Relaxed structures: Re(0001) on MoN(10−10) (δ-MoN structure)

The metal film is strained to fit the substrate, and the learned potential PET-MAD placed it. DFT then relaxed the substrate's upper half and the film's two nearest planes, with the rest of the film rigid.

The substrate's slab alone (48 Mo and 48 N atoms), relaxed in r2SCAN+rVV10:
96
Lattice="0 5.6299 0 -17.1703 0 0 0 0 28.1784" pbc="T T F"
N -12.871 4.196 5.5
N -7.148 4.196 5.5
N -1.424 4.196 5.5
N -12.868 1.383 5.604
N -7.145 1.383 5.604
N -1.422 1.383 5.604
N -15.734 4.186 5.59
N -10.011 4.186 5.59
N -4.287 4.186 5.59
Mo -14.259 2.825 6.243
Mo -8.536 2.825 6.243
Mo -2.812 2.825 6.243
Mo -14.262 5.578 6.24
Mo -11.475 5.572 6.238
Mo -8.539 5.578 6.24
Mo -5.752 5.572 6.238
Mo -2.816 5.578 6.24
Mo -0.028 5.572 6.238
Mo -11.485 2.823 6.262
Mo -5.762 2.823 6.262
Mo -0.038 2.823 6.262
N -15.735 1.391 6.772
N -10.011 1.391 6.772
N -4.288 1.391 6.772
N -14.295 4.162 7.829
N -11.451 4.248 7.83
N -8.572 4.162 7.829
N -5.728 4.248 7.83
N -2.849 4.162 7.829
N -0.004 4.248 7.83
Mo -15.682 0.009 8.526
Mo -9.959 0.009 8.526
Mo -4.236 0.009 8.526
Mo -15.781 2.783 8.55
Mo -10.057 2.783 8.55
Mo -4.334 2.783 8.55
Mo -12.94 0.021 8.553
Mo -7.216 0.021 8.553
Mo -1.493 0.021 8.553
Mo -12.822 2.792 8.59
Mo -7.099 2.792 8.59
Mo -1.375 2.792 8.59
N -11.447 1.276 9.42
N -5.723 1.276 9.42
N 0 1.276 9.42
N -14.309 1.454 9.421
N -8.585 1.454 9.421
N -2.862 1.454 9.421
N -15.732 4.232 10.232
N -10.008 4.232 10.232
N -4.285 4.232 10.232
N -12.877 4.236 10.268
N -7.153 4.236 10.268
N -1.43 4.236 10.268
Mo -17.154 2.804 11.071
Mo -14.317 2.832 11.129
Mo -11.431 2.804 11.071
Mo -8.594 2.832 11.129
Mo -5.707 2.804 11.071
Mo -2.87 2.832 11.129
Mo -17.16 5.573 11.134
Mo -11.436 5.573 11.134
Mo -5.713 5.573 11.134
Mo -14.316 5.6 11.152
Mo -8.592 5.6 11.152
Mo -2.869 5.6 11.152
N -15.746 1.405 11.845
N -12.869 1.405 11.837
N -10.023 1.405 11.845
N -7.145 1.405 11.837
N -4.3 1.405 11.845
N -1.422 1.405 11.837
N -14.307 4.235 12.911
N -8.583 4.235 12.911
N -2.86 4.235 12.911
Mo -15.783 0.042 13.436
Mo -12.833 0.046 13.434
Mo -10.06 0.042 13.436
Mo -7.109 0.046 13.434
Mo -4.337 0.042 13.436
Mo -1.386 0.046 13.434
Mo -15.778 2.795 13.42
Mo -12.838 2.79 13.409
Mo -10.054 2.795 13.42
Mo -7.115 2.79 13.409
Mo -4.331 2.795 13.42
Mo -1.391 2.79 13.409
N -14.305 1.447 14.081
N -8.582 1.447 14.081
N -2.858 1.447 14.081
N -11.448 4.228 14.061
N -5.724 4.228 14.061
N -0.001 4.228 14.061
N -11.448 1.417 14.175
N -5.724 1.417 14.175
N -0.001 1.417 14.175

The strained film alone (56 Re atoms), relaxed in r2SCAN+rVV10:
56
Lattice="0 5.6299 0 -17.1703 0 0 0 0 28.1784" pbc="T T F"
Re -7.065 0.281 16.579
Re -11.97 0.683 16.579
Re -16.876 1.085 16.579
Re -4.612 1.487 16.579
Re -9.518 1.889 16.579
Re -14.423 2.292 16.579
Re -2.159 2.694 16.579
Re -7.065 3.096 16.579
Re -11.97 3.498 16.579
Re -16.876 3.9 16.579
Re -4.612 4.302 16.579
Re -9.518 4.704 16.579
Re -14.423 5.106 16.579
Re -2.159 5.509 16.579
Re -3.798 0.035 18.633
Re -8.704 0.438 18.633
Re -13.61 0.84 18.633
Re -1.346 1.242 18.633
Re -6.251 1.644 18.633
Re -11.157 2.046 18.633
Re -16.063 2.448 18.633
Re -3.798 2.85 18.633
Re -8.704 3.253 18.633
Re -13.61 3.655 18.633
Re -1.346 4.057 18.633
Re -6.251 4.459 18.633
Re -11.157 4.861 18.633
Re -16.063 5.263 18.633
Re -7.104 0.221 20.868
Re -12.01 0.623 20.868
Re -16.916 1.025 20.868
Re -4.651 1.427 20.868
Re -9.557 1.829 20.868
Re -14.463 2.231 20.868
Re -2.198 2.633 20.868
Re -7.104 3.035 20.868
Re -12.01 3.438 20.868
Re -16.916 3.84 20.868
Re -4.651 4.242 20.868
Re -9.557 4.644 20.868
Re -14.463 5.046 20.868
Re -2.198 5.448 20.868
Re -8.739 0.355 23.093
Re -13.645 0.757 23.093
Re -1.381 1.159 23.093
Re -6.287 1.561 23.093
Re -11.192 1.963 23.093
Re -16.098 2.365 23.093
Re -3.834 2.767 23.093
Re -8.739 3.17 23.093
Re -13.645 3.572 23.093
Re -1.381 3.974 23.093
Re -6.287 4.376 23.093
Re -11.192 4.778 23.093
Re -16.098 5.18 23.093
Re -3.834 5.582 23.093
